Relaxed structures from a DFT study of Cl2 adsorbed on chlorinated rutile TiO2(110), with 2.6 terminal Cl and 2.6 bridging Cl per nm²

They can include metastable forms and reference structures, such as a clean host or a free molecule. Learned potentials proposed many of the starting structures, and made any amorphous part.

A slab (Cl8H12O75Ti36), relaxed in r2SCAN+rVV10 with the first 54 atoms held:
131
Lattice="10.9719 0 0 3.3121 10.4601 0 0 0 28" pbc="T T F"
H 0.694 0.504 5
H 3.074 2.247 5
H 5.455 3.991 5
H 7.835 5.734 5
H 10.216 7.477 5
H 12.597 9.221 5
H 6.2 1.511 5.433
O 2.484 1.582 5.391
O 4.865 3.325 5.391
H 8.581 3.255 5.433
H 10.962 4.998 5.433
O 7.245 5.068 5.391
H 2.371 6.741 5.433
O 9.626 6.812 5.391
H 4.751 8.485 5.433
O 12.007 8.555 5.391
H 7.132 10.228 5.433
O 3.415 10.299 5.391
O 6.676 0.872 6.001
O 9.057 2.615 6.001
O 11.438 4.358 6.001
O 2.846 6.102 6.001
O 5.227 7.845 6.001
O 7.608 9.588 6.001
Ti 0 0 7.27
Ti 5.486 0 7.27
O 9.032 0.152 7.27
O 4.321 1.591 7.27
Ti 2.381 1.743 7.27
Ti 7.867 1.743 7.27
O 11.413 1.895 7.27
O 6.701 3.335 7.27
Ti 4.761 3.487 7.27
Ti 10.247 3.487 7.27
O 2.821 3.639 7.27
O 9.082 5.078 7.27
Ti 1.656 5.23 7.27
Ti 7.142 5.23 7.27
O 5.202 5.382 7.27
O 11.463 6.821 7.27
Ti 4.037 6.973 7.27
Ti 9.523 6.973 7.27
O 7.583 7.125 7.27
O 2.871 8.565 7.27
Ti 6.417 8.717 7.27
Ti 11.903 8.717 7.27
O 9.963 8.869 7.27
O 5.252 10.308 7.27
O 6.676 0.872 8.538
O 9.057 2.615 8.538
O 11.438 4.358 8.538
O 2.846 6.102 8.538
O 5.227 7.845 8.538
O 7.608 9.588 8.538
O 0.031 0.002 9.271
O 2.409 1.739 9.304
O 4.762 3.456 9.295
O 7.163 5.218 9.278
O 9.549 6.972 9.286
O 11.914 8.706 9.28
Ti 5.914 4.31 10.45
Ti 13.113 9.576 10.383
O 8.627 0.711 10.533
Ti 1.279 0.915 10.496
O 10.998 2.453 10.543
O 7.136 2.753 10.54
O 2.415 4.199 10.539
O 9.504 4.491 10.537
O 4.802 5.944 10.522
Ti 8.363 6.125 10.48
O 11.897 6.249 10.532
O 7.184 7.687 10.526
O 3.3 7.99 10.536
O 9.567 9.439 10.543
Ti 7.61 9.594 10.531
O 5.687 9.731 10.545
Ti 6.7 0.846 10.57
O 4.761 1.008 10.567
Ti 9.069 2.628 10.55
Ti 11.464 4.346 10.595
Ti 2.859 6.096 10.555
Ti 5.24 7.827 10.648
Ti 10.679 7.783 10.609
Ti 3.606 2.625 10.711
O 4.796 3.495 11.832
O 7.167 5.218 11.777
O 9.536 6.962 11.813
O 11.924 8.721 11.811
O 14.278 10.447 11.781
O 2.385 1.723 11.856
O 11.458 4.376 12.5
O 2.86 6.081 12.494
O 5.249 7.82 12.537
O 7.618 9.562 12.505
O 6.7 0.884 12.576
O 9.051 2.608 12.562
Ti 7.168 5.23 13.546
Ti 11.905 8.729 13.623
Ti 3.335 10.451 13.574
Ti 7.89 1.751 13.683
O 9.047 0.148 13.833
O 11.403 1.871 13.791
O 9.084 5.086 13.845
O 5.262 5.382 13.801
Ti 3.94 6.895 13.8
O 7.594 7.083 13.842
O 2.882 8.569 13.796
Ti 6.466 8.747 13.812
O 9.999 8.868 13.838
O 5.227 10.264 13.79
O 4.328 1.594 13.877
Ti 2.394 1.75 13.943
O 6.739 3.348 13.855
O 2.846 3.594 13.866
Ti 10.403 3.572 13.855
O 11.483 6.866 13.875
Ti 8.698 10.386 13.886
Ti 4.798 3.515 14.04
Ti 1.684 5.247 13.963
Ti 9.535 6.962 14.049
O 11.475 4.364 15.032
O 2.878 6.096 15.015
O 7.587 9.558 14.998
Cl 6.665 0.806 15.649
Cl 9.083 2.685 15.634
Cl 5.276 7.768 15.65
Cl 2.133 1.528 16.221
Cl 4.833 3.655 16.248
Cl 9.553 7.013 16.274
Cl 14.141 10.29 16.382
Cl 12.53 9.002 16.505

A slab (Cl8H12O75Ti36), relaxed in r2SCAN+rVV10 with the first 54 atoms held:
131
Lattice="10.9719 0 0 3.3121 10.4601 0 0 0 28" pbc="T T F"
H 0.694 0.504 5
H 3.074 2.247 5
H 5.455 3.991 5
H 7.835 5.734 5
H 10.216 7.477 5
H 12.597 9.221 5
H 6.2 1.511 5.433
O 2.484 1.582 5.391
O 4.865 3.325 5.391
H 8.581 3.255 5.433
H 10.962 4.998 5.433
O 7.245 5.068 5.391
H 2.371 6.741 5.433
O 9.626 6.812 5.391
H 4.751 8.485 5.433
O 12.007 8.555 5.391
H 7.132 10.228 5.433
O 3.415 10.299 5.391
O 6.676 0.872 6.001
O 9.057 2.615 6.001
O 11.438 4.358 6.001
O 2.846 6.102 6.001
O 5.227 7.845 6.001
O 7.608 9.588 6.001
Ti 0 0 7.27
Ti 5.486 0 7.27
O 9.032 0.152 7.27
O 4.321 1.591 7.27
Ti 2.381 1.743 7.27
Ti 7.867 1.743 7.27
O 11.413 1.895 7.27
O 6.701 3.335 7.27
Ti 4.761 3.487 7.27
Ti 10.247 3.487 7.27
O 2.821 3.639 7.27
O 9.082 5.078 7.27
Ti 1.656 5.23 7.27
Ti 7.142 5.23 7.27
O 5.202 5.382 7.27
O 11.463 6.821 7.27
Ti 4.037 6.973 7.27
Ti 9.523 6.973 7.27
O 7.583 7.125 7.27
O 2.871 8.565 7.27
Ti 6.417 8.717 7.27
Ti 11.903 8.717 7.27
O 9.963 8.869 7.27
O 5.252 10.308 7.27
O 6.676 0.872 8.538
O 9.057 2.615 8.538
O 11.438 4.358 8.538
O 2.846 6.102 8.538
O 5.227 7.845 8.538
O 7.608 9.588 8.538
O 0.031 0.002 9.272
O 2.408 1.738 9.304
O 4.762 3.456 9.295
O 7.164 5.218 9.278
O 9.55 6.972 9.286
O 11.914 8.707 9.28
Ti 5.914 4.311 10.449
Ti 13.113 9.575 10.384
O 8.627 0.712 10.533
Ti 1.279 0.914 10.494
O 10.999 2.454 10.543
O 7.136 2.754 10.54
O 2.415 4.199 10.538
O 9.504 4.491 10.537
O 4.802 5.944 10.521
Ti 8.366 6.123 10.481
O 11.898 6.249 10.532
O 7.184 7.687 10.525
O 3.3 7.991 10.536
O 9.567 9.44 10.543
Ti 7.61 9.593 10.531
O 5.688 9.731 10.546
Ti 6.698 0.848 10.571
O 4.761 1.009 10.567
Ti 9.069 2.625 10.55
Ti 11.464 4.345 10.595
Ti 2.858 6.097 10.556
Ti 5.241 7.827 10.648
Ti 10.679 7.785 10.608
Ti 3.607 2.627 10.711
O 4.796 3.495 11.832
O 7.167 5.219 11.777
O 9.536 6.963 11.813
O 11.925 8.722 11.811
O 14.278 10.447 11.781
O 2.385 1.724 11.857
O 11.459 4.376 12.5
O 2.861 6.081 12.494
O 5.25 7.819 12.537
O 7.62 9.562 12.505
O 6.701 0.884 12.576
O 9.051 2.608 12.563
Ti 7.17 5.231 13.547
Ti 11.908 8.728 13.623
Ti 3.336 10.453 13.575
Ti 7.891 1.751 13.684
O 9.048 0.148 13.834
O 11.404 1.871 13.789
O 9.085 5.086 13.844
O 5.263 5.382 13.802
Ti 3.941 6.895 13.8
O 7.595 7.083 13.842
O 2.883 8.569 13.796
Ti 6.467 8.747 13.81
O 10.001 8.868 13.84
O 5.229 10.264 13.788
O 4.329 1.594 13.877
Ti 2.397 1.75 13.935
O 6.739 3.349 13.855
O 2.847 3.595 13.866
Ti 10.404 3.572 13.854
O 11.484 6.866 13.876
Ti 8.7 10.385 13.886
Ti 4.799 3.515 14.041
Ti 1.685 5.247 13.963
Ti 9.536 6.962 14.052
O 11.476 4.364 15.031
O 2.879 6.096 15.015
O 7.588 9.558 14.997
Cl 6.666 0.806 15.649
Cl 9.083 2.686 15.634
Cl 5.278 7.767 15.649
Cl 2.127 1.523 16.219
Cl 4.831 3.654 16.249
Cl 9.551 7.011 16.275
Cl 14.162 10.302 16.377
Cl 12.549 9.011 16.511

A slab (Cl8H12O75Ti36), relaxed in r2SCAN+rVV10 with the first 54 atoms held:
131
Lattice="10.9719 0 0 3.3121 10.4601 0 0 0 28" pbc="T T F"
H 0.694 0.504 5
H 3.074 2.247 5
H 5.455 3.991 5
H 7.835 5.734 5
H 10.216 7.477 5
H 12.597 9.221 5
H 6.2 1.511 5.433
O 2.484 1.582 5.391
O 4.865 3.325 5.391
H 8.581 3.255 5.433
H 10.962 4.998 5.433
O 7.245 5.068 5.391
H 2.371 6.741 5.433
O 9.626 6.812 5.391
H 4.751 8.485 5.433
O 12.007 8.555 5.391
H 7.132 10.228 5.433
O 3.415 10.299 5.391
O 6.676 0.872 6.001
O 9.057 2.615 6.001
O 11.438 4.358 6.001
O 2.846 6.102 6.001
O 5.227 7.845 6.001
O 7.608 9.588 6.001
Ti 0 0 7.27
Ti 5.486 0 7.27
O 9.032 0.152 7.27
O 4.321 1.591 7.27
Ti 2.381 1.743 7.27
Ti 7.867 1.743 7.27
O 11.413 1.895 7.27
O 6.701 3.335 7.27
Ti 4.761 3.487 7.27
Ti 10.247 3.487 7.27
O 2.821 3.639 7.27
O 9.082 5.078 7.27
Ti 1.656 5.23 7.27
Ti 7.142 5.23 7.27
O 5.202 5.382 7.27
O 11.463 6.821 7.27
Ti 4.037 6.973 7.27
Ti 9.523 6.973 7.27
O 7.583 7.125 7.27
O 2.871 8.565 7.27
Ti 6.417 8.717 7.27
Ti 11.903 8.717 7.27
O 9.963 8.869 7.27
O 5.252 10.308 7.27
O 6.676 0.872 8.538
O 9.057 2.615 8.538
O 11.438 4.358 8.538
O 2.846 6.102 8.538
O 5.227 7.845 8.538
O 7.608 9.588 8.538
O 2.425 1.747 9.295
O 4.779 3.467 9.302
O 7.154 5.208 9.272
O 9.549 6.968 9.281
O 11.912 8.704 9.287
O 3.333 10.451 9.278
Ti 8.357 6.097 10.388
O 8.629 0.714 10.529
Ti 1.272 0.895 10.452
O 10.999 2.45 10.524
O 2.422 4.202 10.534
Ti 5.905 4.303 10.489
O 9.507 4.493 10.543
O 4.802 5.944 10.533
O 11.889 6.241 10.534
O 7.188 7.687 10.526
O 3.304 7.991 10.533
O 9.561 9.433 10.541
Ti 7.628 9.564 10.532
Ti 13.093 9.559 10.477
O 5.688 9.732 10.534
Ti 6.679 0.869 10.573
O 4.767 1.012 10.569
Ti 9.089 2.597 10.552
O 7.136 2.75 10.556
Ti 11.453 4.358 10.592
Ti 2.868 6.08 10.556
Ti 5.232 7.84 10.646
Ti 10.798 7.874 10.613
Ti 3.567 2.597 10.706
O 0.003 -0.001 11.777
O 2.381 1.723 11.83
O 7.177 5.229 11.779
O 9.527 6.966 11.813
O 11.923 8.714 11.816
O 4.792 3.493 11.855
O 11.476 4.342 12.497
O 2.846 6.093 12.491
O 5.235 7.849 12.536
O 7.611 9.574 12.507
O 6.717 0.851 12.579
O 9.079 2.575 12.561
Ti 3.316 10.447 13.546
Ti 7.151 5.22 13.573
Ti 9.54 6.958 13.63
Ti 7.889 1.749 13.68
O 11.421 1.856 13.826
O 6.757 3.333 13.806
O 9.099 5.073 13.8
O 5.254 5.4 13.763
Ti 3.953 6.876 13.795
O 7.591 7.101 13.806
O 2.885 8.584 13.825
Ti 6.475 8.735 13.812
O 5.219 10.284 13.817
O 9.062 0.134 13.877
O 4.348 1.602 13.863
Ti 4.768 3.471 13.918
O 2.868 3.602 13.872
Ti 10.397 3.578 13.855
O 11.436 6.816 13.851
O 9.969 8.831 13.876
Ti 8.711 10.371 13.895
Ti 2.365 1.71 14.041
Ti 1.692 5.232 13.96
Ti 11.932 8.703 14.052
O 11.476 4.359 15.032
O 2.875 6.097 15.008
O 7.582 9.561 15.002
Cl 6.646 0.84 15.645
Cl 9.153 2.586 15.632
Cl 5.191 7.882 15.647
Cl 5.027 3.786 16.213
Cl 2.313 1.636 16.25
Cl 11.966 8.592 16.275
Cl 7.301 5.345 16.351
Cl 9.001 6.553 16.474
